Relaxed structures: amorphous SiO2/HfO2 with an oxide layer of 50% B and 50% Sn

Each slab has the added oxide between SiO2 below and HfO2 above. Learned potentials melted, quenched and relaxed it. DFT then relaxed only its middle, for up to 12 steps.

A slab (B4Hf24O110Si24Sn4), relaxed in r2SCAN:
166
Lattice="10.5 0 0 0 10.5 0 0 0 29" pbc="T T F"
O 4.05 3.231 5.232
O 6.595 4.036 5.304
O 1.349 4.02 5.484
O 7.47 6.649 5.495
O 6.12 1.372 5.641
O 5.039 7.69 5.65
O 3.249 5.728 5.715
Si 5.555 2.891 5.817
O 9.084 4.483 5.903
O 6.96 9.418 5.852
Si 2.902 4.169 5.965
Si 7.578 5.099 6.069
Si 6.583 7.89 6.131
O 8.576 0.774 6.323
Si 0.034 3.964 6.469
Si 3.808 7.034 6.479
Si 7.029 0.372 6.578
O 2.605 8.134 6.588
O 0.534 10.145 6.821
O 0.008 2.388 6.857
Si 9.966 0.881 7.133
O 5.448 2.96 7.423
Si 1.488 8.949 7.474
O 2.979 3.756 7.556
O 6.995 5.216 7.604
O 0.316 5.029 7.66
O 6.71 7.757 7.756
O 4.504 6.445 7.853
O 0.514 7.755 8.03
O 6.599 0.377 8.202
Si 6.077 6.374 8.322
Si 4.164 3.02 8.38
O 2.411 9.719 8.56
O 9.461 0.794 8.663
Si 0.559 6.25 8.671
O 3.743 1.508 8.788
Si 2.558 0.6 9.403
O 1.974 6.134 9.449
O 1.242 1.476 9.516
O 4.861 3.78 9.627
O 9.729 5.96 9.606
O 10.093 3.317 9.67
Si 6.41 0.264 9.833
Si 10.185 1.719 9.812
O 6.171 6.282 9.921
O 7.718 3.979 9.966
Si 9.223 4.542 10.267
O 5.193 9.758 10.306
O 6.253 1.789 10.431
Si 6.256 3.405 10.429
O 7.68 10.217 10.695
O 3.082 8.072 10.824
O 2.885 0.182 10.916
Si 2.645 6.505 10.89
Si 3.866 9.433 11.207
O 9.633 1.314 11.273
O 3.997 5.764 11.3
Si 5.593 5.823 11.381
O 6.039 4.296 11.777
O 9.596 4.793 11.832
Si 8.469 0.401 11.941
O 1.59 5.936 11.962
O 10.073 7.441 12.143
O 6.19 6.865 12.428
Si 0.079 5.908 12.52
O 3.978 9.484 12.821
O 9.231 9.788 12.852
O 7.595 1.216 13.046
Si 9.498 8.31 13.343
O 6.43 9.2 13.435
B 2.983 9.838 13.679
Si 6.611 7.643 13.782
O 8.264 7.459 14.033
O 1.985 8.956 13.979
O 0.024 5.788 14.097
O 2.917 0.591 14.206
O 3.401 2.842 14.448
B 3.825 1.545 14.527
Sn 6.834 0.256 14.611
O 10.354 8.405 14.769
B 4.096 3.925 14.96
O 5.971 6.873 15.021
O 5.05 1.171 15.095
B 1.147 8.871 15.052
O 3.666 5.164 15.247
O 5.406 3.704 15.395
O 8.593 4.742 15.646
Hf 9.548 6.447 15.743
O 7.108 9.335 15.928
O 7.513 1.807 15.96
O 0.379 2.244 16.269
Sn 9.057 3.003 16.323
O 1.445 9.136 16.321
Hf 5.382 5.587 16.375
O 0.734 6.161 16.698
Hf 5.621 2.268 16.969
O 3.687 2.715 17.453
O 6.539 4.107 17.481
O 8.791 7.279 17.57
Sn 1.758 2.07 17.7
O 5.393 0.36 17.773
O 5.851 7.216 17.779
Sn 6.688 9.197 17.838
O 4.005 5.276 17.901
O 2.712 0.377 18.041
O 8.121 0.104 18.145
Hf 1.959 5.766 18.115
O 9.063 3.76 18.183
O 2.966 7.512 18.255
Hf 1.857 9.129 18.269
O 1.673 3.813 18.707
O 0.303 1.732 19.142
O 0.115 9.077 19.145
O 5.663 2.503 19.255
Hf 7.178 3.924 19.361
Hf 9.359 7.295 19.434
Hf 4.299 0.314 19.539
Hf 4.029 3.814 19.485
O 0.381 5.844 19.451
Hf 4.668 7.01 19.463
O 5.494 9 19.529
Hf 9.34 0.283 19.571
Hf 10.286 3.786 19.718
O 5.669 5.215 19.856
O 2.985 9.33 20.047
O 3.179 2.029 20.102
O 8.406 2.251 20.113
O 8.409 5.455 20.066
O 3.08 5.602 20.118
O 8.305 8.943 20.103
O 4.329 0.319 21.709
O 9.577 0.32 21.702
O 4.326 3.815 21.71
O 9.575 3.817 21.704
O 4.324 7.314 21.703
O 9.573 7.315 21.698
O 1.799 0.318 21.903
O 7.046 0.315 21.899
O 1.796 3.816 21.904
O 7.045 3.814 21.902
O 1.792 7.316 21.892
O 7.044 7.315 21.892
Hf 2.913 2.068 22.194
Hf 8.161 2.065 22.187
Hf 2.91 5.568 22.187
Hf 8.16 5.566 22.181
Hf 2.91 9.065 22.185
Hf 8.16 9.065 22.179
Hf 0.323 0.315 23.29
Hf 5.574 0.313 23.294
Hf 0.321 3.816 23.292
Hf 5.574 3.814 23.295
Hf 0.321 7.316 23.284
Hf 5.573 7.313 23.287
O 1.466 2.066 23.717
O 4.275 2.068 23.673
O 6.718 2.062 23.713
O 9.524 2.068 23.664
O 1.465 5.569 23.711
O 4.274 5.569 23.665
O 6.718 5.566 23.709
O 9.522 5.571 23.66
O 1.467 9.063 23.709
O 4.276 9.064 23.659
O 6.719 9.061 23.709
O 9.525 9.067 23.655

A slab (B4Hf24O110Si24Sn4), relaxed in r2SCAN:
166
Lattice="10.5 0 0 0 10.5 0 0 0 29" pbc="T T F"
O 5.556 5.339 5.37
O 2.915 6.08 5.397
O 3.831 10.454 5.41
O 4.749 7.971 5.491
O 6.627 9.704 5.513
O 1.243 9.675 5.644
O 7.293 3.114 5.922
Si 4.431 6.442 5.876
O 9.223 9.119 5.912
Si 5.069 9.499 5.949
O 1.045 4.351 6.031
O 0.517 7.113 6.029
Si 2.395 0.167 6.208
O 1.891 1.73 6.263
O 9.864 2.401 6.334
Si 1.555 5.878 6.287
Si 6.113 4.17 6.369
Si 0.204 8.68 6.421
Si 7.862 9.688 6.59
Si 0.844 2.901 6.767
O 4.822 3.277 6.841
Si 8.362 2.306 6.9
O 8.015 0.734 7.079
O 4.457 6.346 7.49
O 5.171 9.845 7.548
O 6.718 4.893 7.707
O 2.683 10.059 7.695
O 7.599 8.615 7.805
O 1.917 5.953 7.868
O 0.293 8.938 8.028
Si 4.509 2.993 8.421
O 8.348 3.036 8.371
O 0.941 3.118 8.381
Si 4.021 10.445 8.53
O 3.85 1.557 8.62
Si 3.371 5.82 8.553
Si 7.117 3.914 8.951
O 3.652 4.265 8.97
Si 1.276 9.677 9.022
O 0.873 0.674 9.301
O 5.869 2.971 9.327
Si 7.471 8.217 9.382
O 8.74 7.208 9.546
O 6.067 7.486 9.626
Si 0.855 2.257 9.798
O 3.574 6.705 9.871
O 3.912 9.809 9.942
O 7.787 4.839 10.047
O 1.595 8.621 10.149
O 9.951 2.533 10.538
O 7.597 9.386 10.526
Si 8.719 6.013 10.62
Si 4.951 6.998 10.724
O 2.141 2.403 10.753
O 10.189 5.482 11.042
O 5.433 5.6 11.347
O 10.019 9.304 11.366
B 3.314 2.345 11.504
Si 0.978 8.737 11.69
Si 8.943 2.409 11.842
Si 8.549 9.775 11.799
O 4.036 1.256 11.851
O 7.514 3.168 11.933
O 4.729 8.088 11.874
O 8.54 0.864 11.952
O 3.807 3.538 12.016
O 8.031 6.589 11.969
Sn 3.854 9.806 12.068
O 0.948 7.322 12.418
O 1.912 9.823 12.392
Si 0.288 5.845 12.539
Hf 5.993 4.256 12.627
O 9.871 2.94 13.048
O 1.391 4.821 13.02
B 8.234 5.941 13.196
O 8.237 9.186 13.273
O 9.538 5.8 13.589
Hf 2.908 3.918 13.806
O 7.169 5.343 13.777
O 1.551 2.277 13.956
B 0.152 2.407 14.013
O 3.772 5.747 14.028
O 4.08 9.614 14.051
O 5.08 3.353 14.25
O 0.097 9.476 14.537
Si 8.981 9.182 14.735
O 10.107 1.799 15.1
O 5.7 0.745 15.236
B 3.413 5.875 15.326
Sn 1.064 0.481 15.378
O 8.704 7.707 15.376
Si 4.348 10.383 15.404
O 2.987 0.818 15.833
Sn 6.023 2.562 15.779
O 8.392 10.285 15.763
O 2.962 4.567 15.858
O 3.351 6.969 16.083
O 7.62 3.503 16.229
O 4.34 9.633 16.86
Sn 8.094 7.544 17.219
O 6.219 7.957 17.322
O 0.758 0.163 17.358
O 4.874 2.524 17.406
O 10.095 5.368 17.448
Hf 8.845 0.401 17.579
O 4.953 5.479 17.578
Hf 4.283 7.677 17.691
O 9.681 2.252 17.768
Hf 8.676 4.017 17.821
Hf 3.447 4.11 17.824
O 9.275 8.933 18.006
Hf 3.094 0.343 18.15
O 7.122 1.006 18.192
O 2.281 2.427 18.202
O 7.811 5.985 18.398
O 2.499 8.783 18.409
O 2.369 5.497 18.67
Hf 0.597 1.967 19.229
Hf 5.878 2.106 19.224
O 7.181 3.708 19.18
Hf 0.53 5.631 19.167
Hf 0.632 9.21 19.168
Hf 5.993 5.529 19.26
O 4.509 0.611 19.526
O 9.796 0.362 19.617
O 4.759 7.138 19.626
O 1.81 0.361 19.702
O 4.619 3.87 19.653
O 10.118 3.856 19.668
O 10.354 7.393 19.697
O 0.625 2.1 21.336
O 5.875 2.1 21.334
O 0.626 5.601 21.338
O 5.876 5.602 21.335
O 0.629 9.095 21.34
O 5.877 9.098 21.336
O 3.348 2.108 21.529
O 8.598 2.099 21.528
O 3.347 5.611 21.532
O 8.599 5.603 21.532
O 3.348 9.106 21.531
O 8.6 9.1 21.531
Hf 4.463 0.356 21.817
Hf 9.714 0.351 21.818
Hf 4.463 3.859 21.817
Hf 9.713 3.852 21.818
Hf 4.466 7.357 21.82
Hf 9.717 7.352 21.823
Hf 1.878 2.107 22.92
Hf 7.126 2.1 22.918
Hf 1.878 5.607 22.924
Hf 7.128 5.601 22.921
Hf 1.881 9.104 22.924
Hf 7.129 9.1 22.921
O 0.582 0.356 23.293
O 3.024 0.358 23.342
O 5.831 0.354 23.292
O 8.273 0.35 23.343
O 8.273 3.849 23.341
O 0.582 3.857 23.294
O 3.024 3.858 23.344
O 5.832 3.855 23.292
O 0.587 7.351 23.299
O 5.836 7.352 23.294
O 8.278 7.352 23.349
O 3.03 7.359 23.351

A slab (B4Hf24O110Si24Sn4), relaxed in r2SCAN:
166
Lattice="10.5 0 0 0 10.5 0 0 0 29" pbc="T T F"
O 7.792 6.409 5.265
O 9.318 0.576 5.379
O 6.5 4.325 5.418
O 5.131 6.697 5.373
O 0.735 9.336 5.403
O 4.4 3.028 5.455
O 9.634 3.344 5.549
O 1.735 3.892 5.64
O 7.236 1.981 5.704
O 2.828 7.731 5.662
Si 6.416 5.857 5.84
O 10.344 5.91 5.756
Si 8.843 1.992 6.039
Si 5.953 2.95 6.02
O 9.013 8.357 6.019
Si 9.833 9.723 6.115
Si 0.259 4.372 6.16
Si 9.035 6.769 6.221
Si 2.049 9.017 6.26
Si 3.193 3.701 6.369
O 2.794 10.474 6.368
Si 3.943 6.858 6.476
O 3.531 5.275 6.849
O 3.059 2.506 7.491
O 6.294 5.914 7.469
O 9.304 1.963 7.608
O 5.747 2.725 7.609
Si 2.815 0.906 7.72
O 4.352 7.884 7.712
O 1.593 8.544 7.743
O 9.842 10.011 7.715
O 0.318 4.396 7.787
O 8.743 6.346 7.793
Si 10.226 0.905 8.442
O 1.346 0.961 8.411
O 3.918 0.04 8.606
Si 7.461 5.685 8.571
Si 2.787 7.742 8.625
O 7.516 4.09 8.888
O 2.169 6.24 8.874
Si 6.146 3.243 9.131
Si 1.093 4.981 9.125
O 7.256 6.661 9.796
O 9.784 1.131 9.967
O 1.733 3.736 9.969
O 5.247 4.342 10.028
O 10.433 5.666 10.037
O 3.14 8.462 10.023
O 6.272 1.936 10.081
Si 3.552 10.033 10.133
O 2.323 0.345 10.771
O 4.918 10.282 10.977
Sn 2.156 2.268 11.248
Si 5.353 1.309 11.282
O 4.087 2.3 11.423
Si 7.341 6.8 11.379
Si 4.919 5.043 11.474
Si 10.19 6.3 11.485
O 10.25 7.942 11.489
Si 9.686 1.339 11.554
O 3.352 5.49 11.554
O 7.616 8.355 11.747
O 8.644 2.548 11.941
O 8.649 5.964 11.926
O 5.894 6.289 11.856
O 9.213 10.402 12.144
O 0.547 1.853 12.227
Si 9.102 8.806 12.254
O 0.827 5.715 12.496
O 6.148 1.333 12.683
O 5.059 4.177 12.847
Si 2.343 5.26 12.81
B 8.029 2.731 13.133
O 2.372 3.66 13.236
O 7.302 3.843 13.441
B 6.908 0.925 13.744
B 5.965 3.739 13.761
O 9.167 8.381 13.824
O 8.009 1.676 14.053
O 2.896 6.131 14.061
O 3.142 1.039 14.275
O 6.601 10.329 14.469
Sn 3.448 2.957 14.88
O 5.437 3.2 14.905
Sn 8.003 9.184 15.157
B 3.399 5.965 15.309
O 2.933 0.191 15.389
O 6.612 7.959 15.661
O 4.122 6.972 15.859
O 3.155 4.778 15.998
Sn 0.349 7.47 16.055
O 9.553 9.353 16.309
Si 5.576 7.168 16.563
O 2.864 2.368 16.756
O 6.213 5.74 16.919
O 9.746 5.941 16.895
Hf 2.785 0.494 17.312
O 0.857 0.579 17.944
O 5.239 8.107 17.905
O 4.726 0.373 18.033
O 0.721 8.363 18.017
O 7.994 0.653 18.085
O 0.915 3.269 18.142
O 4.747 3.167 18.204
Hf 2.833 4.172 18.151
O 8.084 3.684 18.295
Hf 9.963 4.676 18.346
O 8.013 8.576 18.276
Hf 9.751 9.889 18.355
Hf 6.194 4.54 18.477
O 1.496 5.678 18.643
Hf 6.417 9.935 18.564
O 4.194 5.58 18.838
O 2.787 0.928 19.506
Hf 0.972 1.919 19.672
Hf 4.593 1.862 19.726
Hf 8.095 2.077 19.686
O 6.546 6.095 19.736
O 9.676 6.108 19.736
Hf 1.012 7.314 19.659
Hf 4.679 7.256 19.71
Hf 8.111 7.335 19.799
O 9.756 0.822 19.9
O 6.356 0.813 20.024
O 2.824 3.361 20.092
O 2.869 8.128 20.075
O 6.329 3.317 20.225
O 9.829 3.334 20.197
O 6.276 8.639 20.214
O 9.845 8.649 20.175
O 1.08 2.161 21.842
O 4.577 2.162 21.842
O 8.078 2.163 21.844
O 1.08 7.413 21.834
O 4.581 7.414 21.834
O 8.082 7.414 21.836
O 1.08 4.688 22.032
O 4.577 4.688 22.029
O 8.079 4.69 22.032
O 1.08 9.94 22.032
O 4.585 9.941 22.031
O 8.083 9.942 22.028
Hf 2.828 3.571 22.324
Hf 6.327 3.574 22.321
Hf 9.828 3.573 22.323
Hf 2.832 8.825 22.314
Hf 6.333 8.825 22.315
Hf 9.83 8.825 22.317
Hf 1.081 0.908 23.426
Hf 4.582 0.908 23.425
Hf 8.082 0.909 23.425
Hf 1.081 6.161 23.419
Hf 4.579 6.161 23.417
Hf 8.08 6.161 23.419
O 2.828 2.201 23.8
O 6.325 2.206 23.798
O 9.832 2.204 23.798
O 2.83 5.011 23.849
O 6.328 5.016 23.843
O 9.829 5.013 23.846
O 2.829 7.454 23.787
O 6.33 7.456 23.789
O 9.833 7.455 23.791
O 2.833 10.259 23.845
O 6.335 10.262 23.847
O 9.828 10.26 23.85

A slab (B4Hf24O110Si24Sn4), relaxed in r2SCAN:
166
Lattice="10.5 0 0 0 10.5 0 0 0 29" pbc="T T F"
O 3.676 7.601 5.282
O 3.082 10.198 5.415
O 5.307 5.463 5.497
O 2.122 2.226 5.578
O 2.661 4.949 5.572
O 0.123 4.007 5.773
O 5.762 9.239 5.788
Si 3.829 6.07 5.879
O 0.396 0.261 6.006
O 7.866 4.524 6.03
O 7.292 7.121 6.022
Si 4.127 9.036 5.961
O 8.884 2.026 6.131
Si 1.704 3.715 6.135
O 8.358 9.813 6.085
Si 1.979 0.696 6.154
Si 6.698 5.622 6.378
Si 9.169 3.607 6.456
Si 7.172 8.71 6.454
Si 9.377 0.523 6.584
O 3.804 6.419 7.461
O 4.008 9.13 7.577
O 2.336 0.606 7.749
O 1.901 3.538 7.737
O 6.119 5.39 7.929
O 9.402 3.874 8.041
O 7.287 8.563 8.088
O 9.405 0.626 8.211
O 8.967 6.445 8.324
Si 3.455 10.267 8.573
Si 4.685 5.792 8.653
Si 9.754 5.168 8.946
O 0.86 5.498 8.998
Si 8.414 7.812 8.999
O 4.608 0.813 9.095
Si 2.045 4.327 9.14
O 3.644 4.635 9.22
O 9.733 8.705 9.152
Si 9.826 10.267 9.501
O 4.952 6.765 9.878
O 3.083 9.508 9.923
O 0.778 -0.001 10.151
O 1.599 3.425 10.449
O 7.581 7.657 10.414
Si 5.319 0.723 10.532
O 9.785 2.192 10.58
O 9.348 5.204 10.566
O 8.757 0.087 10.7
O 5.917 9.746 10.683
Si 1.84 9.56 10.925
O 6.505 1.754 10.981
O 1.371 8.044 11.07
B 8.999 1.303 11.237
B 4.636 6.363 11.21
O 3.246 6.098 11.439
Si 6.542 8.448 11.392
Si 0.499 2.821 11.484
O 4.159 1.17 11.559
O 5.605 5.444 11.739
O 5.078 7.719 12.003
O 4.39 3.487 12.121
Si 9.831 5.315 12.14
Si 2.014 6.934 12.057
B 5.536 4.209 12.219
B 3.971 2.236 12.386
O 0.696 6.119 12.432
O 2.272 10.073 12.386
O 8.517 1.577 12.514
O 0.955 1.667 12.493
Si 6.931 2.033 12.549
O 10.295 3.826 12.515
O 7.327 8.751 12.739
O 6.648 3.592 12.81
O 8.73 5.793 13.246
Si 2.092 0.872 13.314
O 2.716 7.645 13.338
O 3.254 1.986 13.5
Si 4.301 7.917 13.507
O 6.45 0.982 13.709
O 9.898 9.792 13.832
Sn 7.994 10.155 13.902
O 4.569 9.403 14.033
O 4.892 6.794 14.473
O 1.797 0.507 14.863
Si 8.508 5.87 14.85
Sn 0.013 0.106 15.508
O 6.998 5.496 15.479
O 8.862 7.314 15.519
O 7.191 9.201 15.537
O 8.689 1.003 15.589
Sn 5.349 10.026 15.716
O 9.323 4.818 15.811
O 4.215 1.09 15.953
Hf 5.152 6.441 16.352
O 3.204 6.533 16.95
O 4.721 8.512 16.926
O 10.384 9.117 16.855
O 0.633 1.35 17.083
O 6.771 3.154 17.086
Hf 8.45 8.342 17.118
Hf 2.904 1.377 17.273
Hf 7.933 4.827 17.264
O 6.36 0.21 17.372
Hf 7.971 1.522 17.433
O 4.842 4.702 17.488
O 6.838 6.827 17.602
O 2.309 3.379 17.698
O 2.304 10.03 17.907
O 9.097 3.203 17.959
O 9.246 6.726 18.339
Hf 3.216 8.229 18.311
O 8.817 10.353 18.274
Hf 0.464 3.016 18.5
Hf 3.068 5.173 18.51
O 4.372 1.532 18.688
Hf 0.294 10.304 18.665
Hf 5.623 3.25 18.825
O 1.788 6.804 18.898
Hf 5.795 0.037 19.291
O 6.943 1.76 19.345
O 4.397 6.765 19.264
O 7.095 4.816 19.372
O 0.614 1.509 19.644
Sn 6.315 6.762 19.641
O 7.111 8.684 19.585
O 0.606 4.616 19.699
O 4.228 9.357 19.741
Hf 0.018 6.665 19.769
O 0.444 8.735 19.845
O 4.116 4.083 19.868
O 2.347 0.231 21.461
O 5.847 0.234 21.455
O 9.338 0.233 21.457
O 2.349 5.483 21.465
O 5.851 5.486 21.467
O 9.34 5.484 21.469
O 2.352 2.954 21.654
O 5.848 2.957 21.659
O 9.346 2.957 21.657
O 2.35 8.204 21.657
O 5.853 8.203 21.66
O 9.349 8.204 21.657
Hf 0.6 4.071 21.946
Hf 4.1 4.07 21.948
Hf 0.599 9.319 21.942
Hf 4.102 9.318 21.941
Hf 7.599 9.32 21.941
Hf 7.598 4.074 21.951
Hf 2.349 1.481 23.044
Hf 5.848 1.48 23.044
Hf 9.346 1.483 23.043
Hf 2.35 6.733 23.049
Hf 5.851 6.733 23.053
Hf 9.349 6.734 23.053
O 0.592 0.186 23.413
O 4.101 0.184 23.414
O 7.594 0.187 23.415
O 0.601 5.437 23.421
O 4.1 5.436 23.423
O 7.597 5.437 23.431
O 0.6 2.627 23.466
O 4.097 2.626 23.473
O 7.597 2.629 23.473
O 0.6 7.879 23.471
O 4.1 7.878 23.471
O 7.602 7.882 23.475

A slab (B4Hf24O110Si24Sn4), relaxed in r2SCAN:
166
Lattice="10.5 0 0 0 10.5 0 0 0 29" pbc="T T F"
O 2.317 4.683 5.238
O 4.77 3.497 5.431
O 10.159 4.002 5.4
O 4.715 6.122 5.508
O 7.372 3.883 5.79
Si 3.841 4.795 5.83
O 1.594 2.268 6.011
Si 1.159 3.825 6.026
O 6.919 7.622 6.042
O 6.469 1.469 6.263
Si 6.066 3.047 6.314
O 2.811 0.039 6.384
Si 8.874 3.632 6.352
O 8.157 9.908 6.385
Si 5.41 7.195 6.518
O 8.982 2.022 6.645
O 4.389 8.449 6.586
O 9.612 7.793 6.798
Si 7.846 0.887 6.941
Si 8.081 8.376 6.926
Si 2.26 1.358 7.16
Si 3.17 9.232 7.277
O 3.602 4.779 7.429
O 1.856 8.238 7.444
O 1.033 4.197 7.613
O 8.996 4.578 7.674
O 5.712 3.369 7.886
Si 0.318 7.854 7.919
O 3.384 2.216 7.973
O 5.585 6.609 8.033
O 1.217 0.791 8.263
Si 4.162 3.597 8.371
O 7.768 0.681 8.526
Si 10.361 4.846 8.527
O 7.567 8.204 8.485
O 0.245 6.421 8.693
O 3.718 9.927 8.653
O 10.392 9.069 8.896
Si 6.392 7.401 9.189
Si 0.525 10.443 9.491
O 3.924 3.895 9.924
O 10.314 4.162 10.014
O 5.645 8.561 9.998
Si 4.278 9.387 10.049
Si 8.213 1.049 10.056
O 9.805 0.743 10.159
O 6.834 6.25 10.169
O 8.206 2.647 10.448
O 3.264 8.21 10.528
O 1.502 10.059 10.77
O 4.412 0.119 11.059
O 7.282 0.282 11.108
Si 9.227 3.69 11.131
O 0.727 7.614 11.052
Si 4.366 4.304 11.409
Si 1.952 8.596 11.359
O 5.974 4.18 11.524
O 8.444 5.013 11.627
Si 6.912 5.495 11.559
O 3.991 5.852 11.681
B 10.26 7.291 11.94
O 8.984 7.74 11.938
Sn 5.805 0.192 12.424
O 3.728 3.298 12.52
O 9.769 3.196 12.621
O 6.635 6.432 12.851
O 2.46 8.272 12.916
O 0.095 6.511 13.046
Sn 4.208 7.024 13.216
O 5.494 8.889 13.262
O 4.338 0.901 13.745
Hf 8.533 6.963 13.727
O 7.036 0.88 13.83
Si 4.284 2.507 13.821
O 5.852 2.988 14.034
Si 9.349 3.656 14.127
B 6.893 2.136 14.268
O 2.806 5.995 14.273
O 8.783 5.112 14.394
Sn 1.261 7.315 14.581
O 8.081 2.692 14.842
O 9.935 8.179 14.797
Si 5.893 8.549 14.849
O 5.076 7.175 14.983
O 7.497 8.344 15.002
O 3.347 2.785 15.119
O 10.343 3.014 15.261
O 2.125 8.935 15.497
O 0.792 5.672 15.718
Hf 2.626 4.565 15.807
O 5.312 9.58 15.949
O 9.33 0.583 16.013
Si 9.195 2.148 16.135
Hf 9.103 9.047 16.442
Hf 4.188 0.76 16.513
O 5.812 1.938 16.523
B 1.595 9.665 16.488
O 4.221 5.155 16.643
O 2.192 0.33 17.024
O 0.474 9.395 17.224
O 9.375 7.208 17.411
B 5.401 2.798 17.486
O 8.819 2.936 17.473
O 1.66 4.014 17.516
O 7.555 9.833 17.565
Hf 0.292 5.678 17.735
O 1.677 7.003 17.743
O 6.779 7.17 17.749
O 4.1 2.619 17.95
O 6.224 3.789 17.968
Sn 5.768 8.956 18.064
Hf 5.386 5.715 18.156
O 4.56 10.484 18.235
O 4.372 7.577 18.441
Hf 1.157 0.071 18.963
O 9.913 0.885 18.961
O 9.267 5.239 19.086
Hf 2.694 3.615 19.246
Hf 7.911 3.636 19.202
Hf 8.285 7.126 19.242
O 3.967 5.23 19.443
Hf 2.702 7.058 19.377
Hf 8.251 10.492 19.412
O 9.344 8.788 19.545
O 1.798 1.856 19.713
O 1.46 5.314 19.749
O 7.203 1.812 19.764
O 6.834 5.395 19.759
O 1.74 8.834 19.802
O 6.764 8.826 19.826
O 2.83 0.073 21.444
O 2.828 3.575 21.448
O 2.824 7.082 21.446
O 8.082 0.066 21.452
O 8.079 3.572 21.451
O 8.076 7.071 21.45
O 0.305 0.074 21.639
O 5.556 0.073 21.645
O 0.303 3.575 21.64
O 5.555 3.573 21.645
O 0.3 7.076 21.64
O 5.551 7.073 21.642
Hf 1.421 1.824 21.929
Hf 6.671 1.823 21.938
Hf 1.417 5.327 21.93
Hf 6.668 5.325 21.936
Hf 1.42 8.825 21.928
Hf 6.669 8.823 21.935
Hf 4.083 0.072 23.029
Hf 9.338 0.07 23.031
Hf 4.084 3.572 23.032
Hf 9.335 3.572 23.033
Hf 4.08 7.075 23.03
Hf 9.333 7.073 23.032
O 2.792 1.826 23.401
O 8.044 1.825 23.407
O 2.788 5.329 23.401
O 8.042 5.325 23.406
O 2.791 8.829 23.402
O 8.042 8.822 23.408
O 5.232 1.823 23.458
O 10.484 1.822 23.453
O 5.229 5.324 23.458
O 10.482 5.324 23.455
O 5.231 8.821 23.458
O 10.484 8.824 23.455
